Relaxed structures from a DFT study of the fcc Cu(111) / 4 atomic planes of rock-salt HfN(001) / fcc Cu(111) junction

They can include metastable forms and reference structures, such as a clean host or a free molecule. Learned potentials proposed many of the starting structures, and made any amorphous part.

The stack (Cu150Hf32N32), relaxed in r2SCAN under constraints:
214
Lattice="9.0945 0 0 0.2338 9.09 0 0 0 42" pbc="T T F"
Cu 7.633 0.348 6.5
Cu 0.979 0.954 6.5
Cu 3.42 1.56 6.5
Cu 5.861 2.166 6.5
Cu 8.302 2.772 6.5
Cu 1.648 3.378 6.5
Cu 4.089 3.984 6.5
Cu 6.53 4.59 6.5
Cu 8.97 5.196 6.5
Cu 2.317 5.802 6.5
Cu 4.758 6.408 6.5
Cu 7.198 7.014 6.5
Cu 0.545 7.62 6.5
Cu 2.985 8.226 6.5
Cu 5.426 8.832 6.5
Cu 3.799 0.158 8.568
Cu 6.24 0.764 8.568
Cu 8.681 1.37 8.568
Cu 2.027 1.976 8.568
Cu 4.468 2.582 8.568
Cu 6.909 3.188 8.568
Cu 0.255 3.794 8.568
Cu 2.696 4.4 8.568
Cu 5.137 5.006 8.568
Cu 7.578 5.612 8.568
Cu 0.924 6.218 8.568
Cu 3.365 6.824 8.568
Cu 5.805 7.43 8.568
Cu 8.246 8.036 8.568
Cu 1.592 8.642 8.568
Cu 2.397 0.568 10.625
Cu 4.845 1.176 10.617
Cu 7.268 1.787 10.641
Cu 0.628 2.387 10.621
Cu 3.068 2.999 10.618
Cu 7.954 4.209 10.614
Cu 1.296 4.82 10.615
Cu 3.74 5.405 10.642
Cu 6.18 6.029 10.614
Cu 8.623 6.636 10.616
Cu 1.969 7.23 10.632
Cu 4.404 7.843 10.621
Cu 6.853 8.449 10.615
Cu 9.281 9.059 10.631
Cu 5.501 3.593 10.652
Cu 3.45 1.598 12.648
Cu 7.642 0.392 12.712
Cu 0.995 0.972 12.694
Cu 8.322 2.8 12.67
Cu 1.668 3.432 12.655
Cu 6.552 4.621 12.661
Cu 8.998 5.246 12.666
Cu 2.353 5.819 12.714
Cu 4.777 6.436 12.672
Cu 7.24 7.049 12.666
Cu 0.577 7.661 12.693
Cu 2.996 8.249 12.695
Cu 5.471 8.859 12.655
Cu 5.848 2.182 12.762
Cu 4.097 3.979 12.764
Cu 3.85 0.207 14.632
Cu 2.062 2.04 14.632
Cu 6.921 3.221 14.721
Cu 0.27 3.854 14.697
Cu 5.156 5.033 14.724
Cu 7.606 5.654 14.74
Cu 5.853 7.459 14.696
Cu 8.715 1.425 14.8
Cu 0.959 6.278 14.751
Cu 3.407 6.873 14.807
Cu 8.292 8.085 14.75
Cu 6.275 0.786 14.888
Cu 2.703 4.45 14.888
Cu 1.645 8.709 14.906
Cu 4.472 2.602 15.108
Hf 4.177 0.082 17.282
Hf 8.709 0.085 17.334
Hf 1.938 2.376 17.279
Hf 6.515 2.373 17.343
Hf 4.291 4.655 17.348
Hf 8.825 4.652 17.317
Hf 2.058 6.909 17.341
Hf 6.628 6.905 17.318
N 1.89 0.09 17.536
N 6.434 0.106 17.54
N 4.233 2.376 17.52
N 8.78 2.361 17.546
N 2.024 4.633 17.54
N 4.335 6.917 17.542
N 6.561 4.645 17.551
N 8.888 6.909 17.551
N 4.166 0.099 19.567
N 8.711 0.092 19.576
N 1.959 2.369 19.566
N 6.496 2.37 19.588
N 4.285 4.64 19.604
N 8.834 4.64 19.572
N 2.068 6.908 19.586
N 6.613 6.913 19.578
Hf 1.895 0.099 19.71
Hf 6.437 0.092 19.714
Hf 4.219 2.358 19.699
Hf 8.782 2.368 19.717
Hf 2.003 4.634 19.711
Hf 6.568 4.647 19.714
Hf 4.344 6.925 19.711
Hf 8.886 6.91 19.72
Hf 4.166 0.085 21.947
Hf 8.716 0.097 21.938
Hf 1.942 2.361 21.945
Hf 6.504 2.373 21.947
Hf 8.823 4.64 21.941
Hf 2.072 6.915 21.946
Hf 6.616 6.911 21.947
Hf 4.289 4.648 21.961
N 1.895 0.093 22.077
N 6.441 0.1 22.075
N 4.223 2.368 22.059
N 8.769 2.367 22.084
N 2.013 4.637 22.072
N 6.55 4.639 22.091
N 4.342 6.908 22.089
N 8.894 6.916 22.083
N 4.171 0.092 24.116
N 8.715 0.098 24.109
N 1.946 2.362 24.108
N 6.484 2.377 24.119
N 4.276 4.635 24.141
N 8.824 4.645 24.111
N 2.076 6.902 24.12
N 6.618 6.919 24.119
Hf 1.879 0.101 24.336
Hf 6.452 0.098 24.32
Hf 4.22 2.351 24.318
Hf 8.776 2.356 24.337
Hf 1.99 4.637 24.321
Hf 8.892 6.925 24.327
Hf 6.572 4.635 24.373
Hf 4.335 6.929 24.371
Cu 4.108 4.493 26.494
Cu 2.303 6.318 26.744
Cu 5.882 2.647 26.756
Cu 7.174 7.485 26.797
Cu 5.181 0.226 26.874
Cu 7.628 0.826 26.9
Cu 0.981 1.453 26.909
Cu 3.431 2.069 26.95
Cu 8.96 5.682 26.886
Cu 0.527 8.112 26.898
Cu 8.313 3.251 26.953
Cu 1.664 3.885 26.954
Cu 6.515 5.058 27.021
Cu 4.729 6.887 27.023
Cu 2.966 8.733 26.957
Cu 6.234 1.285 28.946
Cu 4.491 3.129 28.893
Cu 2.741 4.927 28.893
Cu 0.945 6.714 28.946
Cu 1.345 0.057 28.988
Cu 3.806 0.667 28.992
Cu 8.683 1.858 28.988
Cu 2.032 2.482 29.001
Cu 6.919 3.67 29.001
Cu 0.263 4.301 28.994
Cu 5.136 5.506 29.011
Cu 7.586 6.125 28.974
Cu 3.347 7.336 29
Cu 5.817 7.941 28.972
Cu 8.243 8.533 28.968
Cu 9.058 0.469 31.042
Cu 2.405 1.076 31.047
Cu 4.845 1.699 31.017
Cu 7.291 2.284 31.043
Cu 0.632 2.894 31.048
Cu 3.085 3.512 31.006
Cu 5.519 4.105 31.041
Cu 7.957 4.716 31.042
Cu 1.318 5.317 31.018
Cu 3.741 5.929 31.041
Cu 6.188 6.535 31.039
Cu 8.632 7.134 31.029
Cu 1.966 7.747 31.043
Cu 4.414 8.351 31.041
Cu 6.85 8.963 31.029
Cu 5.221 0.28 33.092
Cu 7.662 0.886 33.092
Cu 1.008 1.492 33.092
Cu 3.449 2.098 33.092
Cu 5.89 2.704 33.092
Cu 8.331 3.31 33.092
Cu 1.677 3.916 33.092
Cu 4.118 4.522 33.092
Cu 6.558 5.128 33.092
Cu 8.999 5.734 33.092
Cu 2.345 6.34 33.092
Cu 4.786 6.946 33.092
Cu 7.227 7.552 33.092
Cu 0.573 8.158 33.092
Cu 3.014 8.764 33.092
Cu 1.387 0.089 35.16
Cu 3.828 0.695 35.16
Cu 6.269 1.301 35.16
Cu 8.71 1.907 35.16
Cu 2.056 2.513 35.16
Cu 4.497 3.119 35.16
Cu 6.938 3.725 35.16
Cu 0.284 4.331 35.16
Cu 2.725 4.937 35.16
Cu 5.165 5.543 35.16
Cu 7.606 6.149 35.16
Cu 0.953 6.755 35.16
Cu 3.393 7.361 35.16
Cu 5.834 7.967 35.16
Cu 8.275 8.573 35.16

The stack (Cu150Hf32N32), relaxed in r2SCAN under constraints:
214
Lattice="9.0945 0 0 0.2338 9.09 0 0 0 42" pbc="T T F"
Cu 7.633 0.348 6.5
Cu 0.979 0.954 6.5
Cu 3.42 1.56 6.5
Cu 5.861 2.166 6.5
Cu 8.302 2.772 6.5
Cu 1.648 3.378 6.5
Cu 4.089 3.984 6.5
Cu 6.53 4.59 6.5
Cu 8.97 5.196 6.5
Cu 2.317 5.802 6.5
Cu 4.758 6.408 6.5
Cu 7.198 7.014 6.5
Cu 0.545 7.62 6.5
Cu 2.985 8.226 6.5
Cu 5.426 8.832 6.5
Cu 3.799 0.158 8.568
Cu 6.24 0.764 8.568
Cu 8.681 1.37 8.568
Cu 2.027 1.976 8.568
Cu 4.468 2.582 8.568
Cu 6.909 3.188 8.568
Cu 0.255 3.794 8.568
Cu 2.696 4.4 8.568
Cu 5.137 5.006 8.568
Cu 7.578 5.612 8.568
Cu 0.924 6.218 8.568
Cu 3.365 6.824 8.568
Cu 5.805 7.43 8.568
Cu 8.246 8.036 8.568
Cu 1.592 8.642 8.568
Cu 2.404 0.574 10.611
Cu 4.841 1.183 10.618
Cu 7.288 1.77 10.635
Cu 0.63 2.39 10.614
Cu 3.075 2.995 10.618
Cu 5.511 3.601 10.629
Cu 7.949 4.206 10.619
Cu 1.302 4.809 10.618
Cu 3.726 5.424 10.635
Cu 6.178 6.023 10.619
Cu 8.62 6.631 10.623
Cu 4.408 7.844 10.614
Cu 6.844 8.454 10.618
Cu 1.951 7.235 10.651
Cu 9.285 9.04 10.652
Cu 7.655 0.346 12.74
Cu 1.005 0.983 12.66
Cu 3.454 1.6 12.677
Cu 5.898 2.195 12.696
Cu 8.323 2.801 12.671
Cu 1.695 3.404 12.667
Cu 4.112 4.027 12.695
Cu 6.551 4.618 12.69
Cu 9.011 5.224 12.656
Cu 2.309 5.83 12.738
Cu 4.78 6.435 12.672
Cu 7.22 7.061 12.655
Cu 3.007 8.258 12.66
Cu 5.446 8.886 12.666
Cu 0.53 7.612 12.786
Cu 7.639 5.684 14.635
Cu 3.819 0.206 14.741
Cu 8.708 1.412 14.723
Cu 2.064 2.006 14.742
Cu 4.509 2.635 14.748
Cu 0.309 3.833 14.669
Cu 3.395 6.862 14.723
Cu 5.834 7.496 14.668
Cu 1.604 8.666 14.695
Cu 6.259 0.823 14.814
Cu 6.957 3.25 14.82
Cu 2.742 4.43 14.812
Cu 5.186 5.066 14.819
Cu 0.967 6.229 15.085
Cu 8.246 8.092 15.085
Hf 3.197 1.353 17.325
Hf 7.733 1.356 17.33
Hf 0.988 3.607 17.304
Hf 5.514 3.609 17.338
Hf 3.318 5.885 17.331
Hf 7.846 5.883 17.294
Hf 1.109 8.179 17.345
Hf 5.627 8.176 17.304
N 5.472 1.336 17.548
N 3.24 3.626 17.548
N 7.792 3.62 17.543
N 1.028 5.903 17.524
N 5.583 5.886 17.543
N 7.925 8.158 17.524
N 0.919 1.355 17.551
N 3.374 8.165 17.551
N 3.192 1.346 19.575
N 7.74 1.344 19.579
N 0.973 3.624 19.578
N 5.524 3.618 19.576
N 3.306 5.891 19.577
N 7.858 5.892 19.587
N 1.092 8.163 19.59
N 5.647 8.161 19.575
Hf 5.464 1.343 19.719
Hf 0.921 1.353 19.719
Hf 3.248 3.619 19.719
Hf 7.796 3.619 19.714
Hf 1.035 5.889 19.7
Hf 5.581 5.891 19.715
Hf 3.375 8.165 19.72
Hf 7.911 8.162 19.7
Hf 3.195 1.349 21.938
Hf 7.737 1.341 21.944
Hf 0.98 3.622 21.949
Hf 5.517 3.614 21.939
Hf 3.305 5.89 21.944
Hf 5.642 8.165 21.947
Hf 7.857 5.893 21.962
Hf 1.094 8.162 21.953
N 0.917 1.345 22.082
N 5.468 1.344 22.086
N 3.247 3.621 22.087
N 7.797 3.62 22.075
N 1.03 5.893 22.076
N 5.584 5.891 22.078
N 3.366 8.164 22.083
N 7.917 8.159 22.075
N 7.744 1.336 24.114
N 3.193 1.35 24.107
N 0.966 3.628 24.121
N 5.518 3.615 24.106
N 3.299 5.898 24.116
N 7.852 5.886 24.139
N 1.095 8.165 24.126
N 5.65 8.154 24.118
Hf 0.926 1.349 24.32
Hf 5.454 1.352 24.349
Hf 7.789 3.605 24.311
Hf 5.568 5.887 24.314
Hf 3.371 8.174 24.318
Hf 3.259 3.607 24.352
Hf 1.047 5.883 24.378
Hf 7.903 8.177 24.376
Cu 7.619 5.609 26.58
Cu 1.59 8.592 26.745
Cu 0.298 3.762 26.765
Cu 3.38 6.782 26.845
Cu 5.821 7.421 26.796
Cu 3.804 0.123 26.916
Cu 8.691 1.339 26.861
Cu 2.044 1.933 26.908
Cu 4.49 2.553 26.923
Cu 6.94 3.175 26.939
Cu 5.171 4.986 26.936
Cu 6.244 0.75 26.962
Cu 2.73 4.354 26.972
Cu 0.938 6.17 27.028
Cu 8.247 8.007 27.024
Cu 0.649 2.392 28.945
Cu 8 4.229 28.897
Cu 6.245 6.023 28.905
Cu 2.423 0.549 28.967
Cu 4.856 1.158 28.996
Cu 7.318 1.773 28.991
Cu 3.098 2.962 28.998
Cu 5.543 3.588 29
Cu 1.332 4.778 29.008
Cu 3.774 5.411 28.989
Cu 8.644 6.612 29.012
Cu 2.007 7.238 28.963
Cu 4.451 7.816 28.952
Cu 6.858 8.439 29.006
Cu 0.239 9.05 28.967
Cu 7.692 0.365 31.041
Cu 1.032 0.979 31.03
Cu 3.473 1.572 31.047
Cu 5.915 2.18 31.048
Cu 8.356 2.804 31.019
Cu 1.705 3.389 31.047
Cu 4.142 4 31.047
Cu 6.595 4.614 31.011
Cu 9.027 5.21 31.044
Cu 2.373 5.823 31.04
Cu 4.828 6.422 31.022
Cu 7.251 7.032 31.045
Cu 0.604 7.64 31.036
Cu 3.047 8.241 31.03
Cu 5.476 8.849 31.047
Cu 3.85 0.173 33.094
Cu 6.291 0.779 33.094
Cu 8.732 1.385 33.094
Cu 2.078 1.991 33.094
Cu 4.519 2.597 33.094
Cu 6.959 3.203 33.094
Cu 0.306 3.809 33.094
Cu 2.746 4.415 33.094
Cu 5.187 5.021 33.094
Cu 7.628 5.627 33.094
Cu 0.974 6.233 33.094
Cu 3.415 6.839 33.094
Cu 5.856 7.445 33.094
Cu 8.297 8.051 33.094
Cu 1.643 8.657 33.094
Cu 2.457 0.588 35.162
Cu 4.898 1.194 35.162
Cu 7.339 1.8 35.162
Cu 0.685 2.406 35.162
Cu 3.126 3.012 35.162
Cu 5.567 3.618 35.162
Cu 8.007 4.224 35.162
Cu 1.354 4.83 35.162
Cu 3.794 5.436 35.162
Cu 6.235 6.042 35.162
Cu 8.676 6.648 35.162
Cu 2.022 7.254 35.162
Cu 4.463 7.86 35.162
Cu 6.904 8.466 35.162
Cu 0.25 9.072 35.162

The stack (Cu150Hf32N32), relaxed in r2SCAN under constraints:
214
Lattice="9.0945 0 0 0.2338 9.09 0 0 0 42" pbc="T T F"
Cu 7.633 0.348 6.5
Cu 0.979 0.954 6.5
Cu 3.42 1.56 6.5
Cu 5.861 2.166 6.5
Cu 8.302 2.772 6.5
Cu 1.648 3.378 6.5
Cu 4.089 3.984 6.5
Cu 6.53 4.59 6.5
Cu 8.97 5.196 6.5
Cu 2.317 5.802 6.5
Cu 4.758 6.408 6.5
Cu 7.198 7.014 6.5
Cu 0.545 7.62 6.5
Cu 2.985 8.226 6.5
Cu 5.426 8.832 6.5
Cu 3.799 0.158 8.568
Cu 6.24 0.764 8.568
Cu 8.681 1.37 8.568
Cu 2.027 1.976 8.568
Cu 4.468 2.582 8.568
Cu 6.909 3.188 8.568
Cu 0.255 3.794 8.568
Cu 2.696 4.4 8.568
Cu 5.137 5.006 8.568
Cu 7.578 5.612 8.568
Cu 0.924 6.218 8.568
Cu 3.365 6.824 8.568
Cu 5.805 7.43 8.568
Cu 8.246 8.036 8.568
Cu 1.592 8.642 8.568
Cu 2.407 0.567 10.622
Cu 4.842 1.18 10.628
Cu 7.282 1.782 10.615
Cu 0.634 2.383 10.621
Cu 3.058 3 10.636
Cu 5.511 3.601 10.615
Cu 7.949 4.208 10.623
Cu 3.741 5.421 10.612
Cu 6.173 6.031 10.621
Cu 8.619 6.617 10.648
Cu 1.97 7.24 10.611
Cu 4.406 7.847 10.623
Cu 6.854 8.44 10.632
Cu 9.29 9.056 10.614
Cu 1.285 4.808 10.652
Cu 7.659 0.382 12.669
Cu 1.028 0.977 12.675
Cu 3.439 1.601 12.697
Cu 5.89 2.199 12.681
Cu 8.339 2.802 12.655
Cu 1.636 3.397 12.745
Cu 4.117 4.016 12.663
Cu 6.549 4.642 12.664
Cu 2.343 5.836 12.655
Cu 4.776 6.459 12.681
Cu 7.224 7.019 12.725
Cu 0.572 7.652 12.658
Cu 3.02 8.259 12.691
Cu 5.461 8.866 12.689
Cu 8.96 5.183 12.776
Cu 6.98 3.268 14.644
Cu 8.741 1.426 14.668
Cu 2.726 4.431 14.691
Cu 5.166 5.066 14.7
Cu 0.938 6.243 14.674
Cu 8.274 8.09 14.718
Cu 3.841 0.204 14.758
Cu 6.29 0.829 14.798
Cu 4.522 2.633 14.77
Cu 3.383 6.862 14.777
Cu 5.828 7.49 14.795
Cu 1.629 8.67 14.754
Cu 2.08 2.002 14.855
Cu 7.586 5.682 15.03
Cu 0.309 3.819 15.174
Hf 0.333 1.381 17.306
Hf 4.867 1.383 17.339
Hf 2.676 3.662 17.318
Hf 7.187 3.66 17.3
Hf 0.454 5.958 17.32
Hf 4.983 5.952 17.321
Hf 2.788 8.218 17.341
Hf 7.311 8.219 17.325
N 2.589 1.403 17.541
N 7.142 1.39 17.545
N 0.381 3.674 17.521
N 4.932 3.664 17.545
N 2.725 5.948 17.548
N 7.275 5.932 17.532
N 0.505 8.219 17.547
N 5.052 8.206 17.544
N 0.326 1.397 19.577
N 4.87 1.391 19.584
N 2.658 3.67 19.576
N 7.206 3.666 19.572
N 0.448 5.942 19.577
N 4.993 5.94 19.584
N 2.778 8.215 19.596
N 7.323 8.209 19.578
Hf 2.598 1.399 19.712
Hf 7.147 1.394 19.716
Hf 0.382 3.667 19.701
Hf 4.934 3.665 19.717
Hf 2.72 5.939 19.715
Hf 7.267 5.937 19.707
Hf 0.499 8.217 19.716
Hf 5.054 8.212 19.715
Hf 0.333 1.393 21.947
Hf 4.872 1.391 21.947
Hf 2.662 3.658 21.945
Hf 7.204 3.669 21.944
Hf 0.439 5.938 21.945
Hf 4.991 5.945 21.949
Hf 7.315 8.213 21.945
Hf 2.783 8.216 21.955
N 2.601 1.392 22.087
N 7.153 1.399 22.078
N 0.385 3.665 22.063
N 4.935 3.67 22.08
N 2.713 5.936 22.075
N 7.264 5.94 22.073
N 0.501 8.209 22.079
N 5.048 8.213 22.092
N 0.336 1.386 24.118
N 4.878 1.396 24.122
N 2.661 3.657 24.113
N 7.207 3.672 24.112
N 0.435 5.932 24.109
N 4.98 5.945 24.122
N 2.773 8.203 24.136
N 7.316 8.217 24.117
Hf 7.155 1.404 24.315
Hf 0.374 3.668 24.334
Hf 4.941 3.666 24.319
Hf 2.707 5.923 24.314
Hf 7.274 5.925 24.346
Hf 0.488 8.209 24.319
Hf 2.589 1.407 24.378
Hf 5.061 8.207 24.386
Cu 2.616 7.918 26.562
Cu 4.402 6.065 26.724
Cu 0.588 0.635 26.806
Cu 5.454 1.807 26.766
Cu 7.474 9.085 26.838
Cu 7.903 2.426 26.913
Cu 1.25 3.056 26.946
Cu 3.698 3.644 26.88
Cu 6.147 4.237 26.893
Cu 8.593 4.857 26.917
Cu 1.947 5.483 26.946
Cu 9.269 7.29 26.934
Cu 3.015 1.222 27.019
Cu 6.828 6.658 26.973
Cu 5.03 8.473 27.032
Cu 4.751 4.699 28.937
Cu 3.011 6.535 28.888
Cu 1.25 8.325 28.906
Cu 5.872 0.45 28.962
Cu 8.313 1.03 28.951
Cu 1.627 1.654 29.001
Cu 4.102 2.262 28.971
Cu 6.521 2.856 28.964
Cu 8.957 3.462 28.988
Cu 2.321 4.076 28.991
Cu 7.2 5.265 28.993
Cu 0.548 5.892 28.998
Cu 5.432 7.082 29.005
Cu 7.873 7.715 28.985
Cu 3.646 8.918 29.011
Cu 2.021 0.247 31.042
Cu 4.47 0.854 31.035
Cu 6.911 1.456 31.028
Cu 0.247 2.064 31.043
Cu 2.696 2.669 31.04
Cu 5.131 3.285 31.027
Cu 7.573 3.876 31.043
Cu 0.919 4.484 31.046
Cu 3.362 5.108 31.014
Cu 5.805 5.693 31.043
Cu 8.241 6.305 31.045
Cu 1.602 6.918 31.008
Cu 4.032 7.515 31.041
Cu 6.473 8.127 31.038
Cu 8.927 8.726 31.02
Cu 7.281 0.053 33.092
Cu 0.627 0.659 33.092
Cu 3.068 1.265 33.092
Cu 5.508 1.871 33.092
Cu 7.949 2.477 33.092
Cu 1.295 3.083 33.092
Cu 3.736 3.689 33.092
Cu 6.177 4.295 33.092
Cu 8.618 4.901 33.092
Cu 1.964 5.507 33.092
Cu 4.405 6.113 33.092
Cu 6.846 6.719 33.092
Cu 0.192 7.325 33.092
Cu 2.633 7.931 33.092
Cu 5.073 8.537 33.092
Cu 5.888 0.468 35.159
Cu 8.328 1.074 35.159
Cu 1.675 1.68 35.159
Cu 4.115 2.286 35.159
Cu 6.556 2.892 35.159
Cu 8.997 3.498 35.159
Cu 2.343 4.104 35.159
Cu 4.784 4.71 35.159
Cu 7.225 5.316 35.159
Cu 0.571 5.922 35.159
Cu 3.012 6.528 35.159
Cu 5.453 7.134 35.159
Cu 7.894 7.74 35.159
Cu 1.24 8.346 35.159
Cu 3.681 8.952 35.159

The stack (Cu149Hf32N32), relaxed in r2SCAN under constraints:
213
Lattice="9.0945 0 0 0.2338 9.09 0 0 0 42" pbc="T T F"
Cu 7.633 0.348 6.5
Cu 0.979 0.954 6.5
Cu 3.42 1.56 6.5
Cu 5.861 2.166 6.5
Cu 8.302 2.772 6.5
Cu 1.648 3.378 6.5
Cu 4.089 3.984 6.5
Cu 6.53 4.59 6.5
Cu 8.97 5.196 6.5
Cu 2.317 5.802 6.5
Cu 4.758 6.408 6.5
Cu 7.198 7.014 6.5
Cu 0.545 7.62 6.5
Cu 2.985 8.226 6.5
Cu 5.426 8.832 6.5
Cu 3.799 0.158 8.568
Cu 6.24 0.764 8.568
Cu 8.681 1.37 8.568
Cu 2.027 1.976 8.568
Cu 4.468 2.582 8.568
Cu 6.909 3.188 8.568
Cu 0.255 3.794 8.568
Cu 2.696 4.4 8.568
Cu 5.137 5.006 8.568
Cu 7.578 5.612 8.568
Cu 0.924 6.218 8.568
Cu 3.365 6.824 8.568
Cu 5.805 7.43 8.568
Cu 8.246 8.036 8.568
Cu 1.592 8.642 8.568
Cu 4.83 1.183 10.61
Cu 7.279 1.79 10.612
Cu 3.069 2.992 10.616
Cu 5.51 3.612 10.607
Cu 7.961 4.19 10.624
Cu 1.304 4.799 10.611
Cu 3.749 5.416 10.607
Cu 6.187 6.031 10.615
Cu 8.627 6.633 10.614
Cu 1.974 7.231 10.612
Cu 4.393 7.852 10.624
Cu 6.851 8.455 10.614
Cu 9.3 9.065 10.634
Cu 2.372 0.572 10.686
Cu 0.63 2.359 10.688
Cu 7.685 0.413 12.642
Cu 5.875 2.223 12.642
Cu 9.001 5.218 12.645
Cu 2.369 5.819 12.643
Cu 0.607 7.676 12.643
Cu 5.445 8.866 12.646
Cu 3.416 1.602 12.692
Cu 8.332 2.758 12.738
Cu 1.686 3.377 12.694
Cu 4.118 4.016 12.665
Cu 6.571 4.624 12.667
Cu 4.788 6.453 12.666
Cu 7.235 7.054 12.668
Cu 2.97 8.261 12.735
Cu 1.015 0.992 13.191
Cu 6.244 0.819 14.623
Cu 0.971 6.229 14.624
Cu 8.325 8.121 14.595
Cu 3.798 0.195 14.684
Cu 4.485 2.63 14.712
Cu 0.284 3.802 14.684
Cu 2.737 4.426 14.714
Cu 5.174 5.05 14.713
Cu 6.924 3.249 14.779
Cu 7.625 5.675 14.777
Cu 3.418 6.848 14.777
Cu 5.86 7.485 14.775
Cu 8.612 1.425 15.228
Cu 1.637 8.578 15.231
Hf 6.057 1.512 17.233
Hf 1.665 6.023 17.231
Hf 8.502 8.291 17.23
Hf 1.568 1.532 17.274
Hf 3.893 3.798 17.29
Hf 8.397 3.787 17.263
Hf 6.184 6.034 17.275
Hf 3.997 8.302 17.263
N 3.797 1.513 17.442
N 8.357 1.492 17.437
N 1.603 3.761 17.441
N 1.699 8.32 17.437
N 6.147 3.763 17.476
N 8.465 6.039 17.476
N 3.914 6.052 17.477
N 6.252 8.311 17.476
N 1.531 1.497 19.481
N 6.081 1.499 19.503
N 3.868 3.775 19.528
N 8.415 3.766 19.505
N 1.65 6.045 19.504
N 6.192 6.04 19.51
N 3.976 8.32 19.505
N 8.53 8.317 19.499
Hf 3.815 1.501 19.639
Hf 8.349 1.497 19.616
Hf 1.593 3.781 19.638
Hf 8.468 6.042 19.648
Hf 1.705 8.312 19.616
Hf 6.254 8.314 19.649
Hf 6.143 3.771 19.65
Hf 3.923 6.048 19.65
Hf 1.54 1.505 21.866
Hf 6.067 1.499 21.873
Hf 3.861 3.767 21.878
Hf 8.414 3.774 21.867
Hf 1.651 6.032 21.874
Hf 6.198 6.046 21.868
Hf 3.986 8.32 21.868
Hf 8.522 8.311 21.87
N 3.801 1.497 22.013
N 8.352 1.495 21.977
N 1.588 3.766 22.012
N 6.139 3.772 22.012
N 3.922 6.044 22.011
N 8.476 6.046 22.011
N 1.703 8.314 21.977
N 6.258 8.321 22.012
N 1.522 1.488 24.035
N 6.07 1.509 24.046
N 8.412 3.764 24.04
N 1.661 6.036 24.048
N 6.201 6.05 24.039
N 3.975 8.318 24.039
N 8.531 8.318 24.04
N 3.862 3.77 24.064
Hf 8.349 1.488 24.235
Hf 1.696 8.313 24.237
Hf 3.808 1.483 24.287
Hf 1.573 3.774 24.287
Hf 6.154 3.774 24.262
Hf 3.928 6.058 24.262
Hf 8.465 6.056 24.26
Hf 6.269 8.313 24.259
Cu 3.972 3.902 26.422
Cu 0.898 0.913 26.73
Cu 5.774 2.084 26.686
Cu 2.194 5.754 26.667
Cu 7.544 0.286 26.818
Cu 8.212 2.715 26.805
Cu 7.087 6.944 26.825
Cu 0.441 7.571 26.814
Cu 2.887 8.174 26.813
Cu 3.336 1.5 26.927
Cu 1.553 3.332 26.929
Cu 6.402 4.505 26.897
Cu 8.854 5.146 26.873
Cu 4.63 6.318 26.9
Cu 5.335 8.753 26.868
Cu 4.397 2.571 28.842
Cu 2.641 4.376 28.84
Cu 3.706 0.101 28.929
Cu 6.147 0.73 28.888
Cu 8.601 1.317 28.87
Cu 1.931 1.924 28.933
Cu 6.827 3.12 28.895
Cu 0.155 3.745 28.928
Cu 5.04 4.951 28.916
Cu 7.475 5.56 28.917
Cu 0.847 6.17 28.886
Cu 3.253 6.786 28.895
Cu 5.708 7.372 28.916
Cu 8.152 7.986 28.906
Cu 1.494 8.608 28.871
Cu 4.75 1.142 30.948
Cu 2.988 2.957 30.937
Cu 1.218 4.766 30.947
Cu 2.309 0.523 30.972
Cu 7.202 1.733 30.954
Cu 0.536 2.341 30.972
Cu 5.427 3.553 30.957
Cu 7.86 4.16 30.971
Cu 3.646 5.38 30.957
Cu 6.089 5.978 30.971
Cu 8.533 6.581 30.958
Cu 1.872 7.201 30.954
Cu 4.316 7.795 30.971
Cu 6.753 8.406 30.959
Cu 9.202 9.012 30.951
Cu 7.567 0.334 33.016
Cu 0.913 0.94 33.016
Cu 3.354 1.546 33.016
Cu 5.795 2.152 33.016
Cu 8.236 2.758 33.016
Cu 1.582 3.364 33.016
Cu 4.023 3.97 33.016
Cu 6.464 4.576 33.016
Cu 8.904 5.182 33.016
Cu 2.251 5.788 33.016
Cu 4.691 6.394 33.016
Cu 7.132 7 33.016
Cu 0.479 7.606 33.016
Cu 2.919 8.212 33.016
Cu 5.36 8.818 33.016
Cu 3.733 0.143 35.083
Cu 6.174 0.749 35.083
Cu 8.615 1.355 35.083
Cu 1.961 1.961 35.083
Cu 4.402 2.567 35.083
Cu 6.843 3.173 35.083
Cu 0.189 3.779 35.083
Cu 2.63 4.385 35.083
Cu 5.071 4.991 35.083
Cu 7.512 5.597 35.083
Cu 0.858 6.203 35.083
Cu 3.299 6.809 35.083
Cu 5.739 7.415 35.083
Cu 8.18 8.021 35.083
Cu 1.526 8.627 35.083
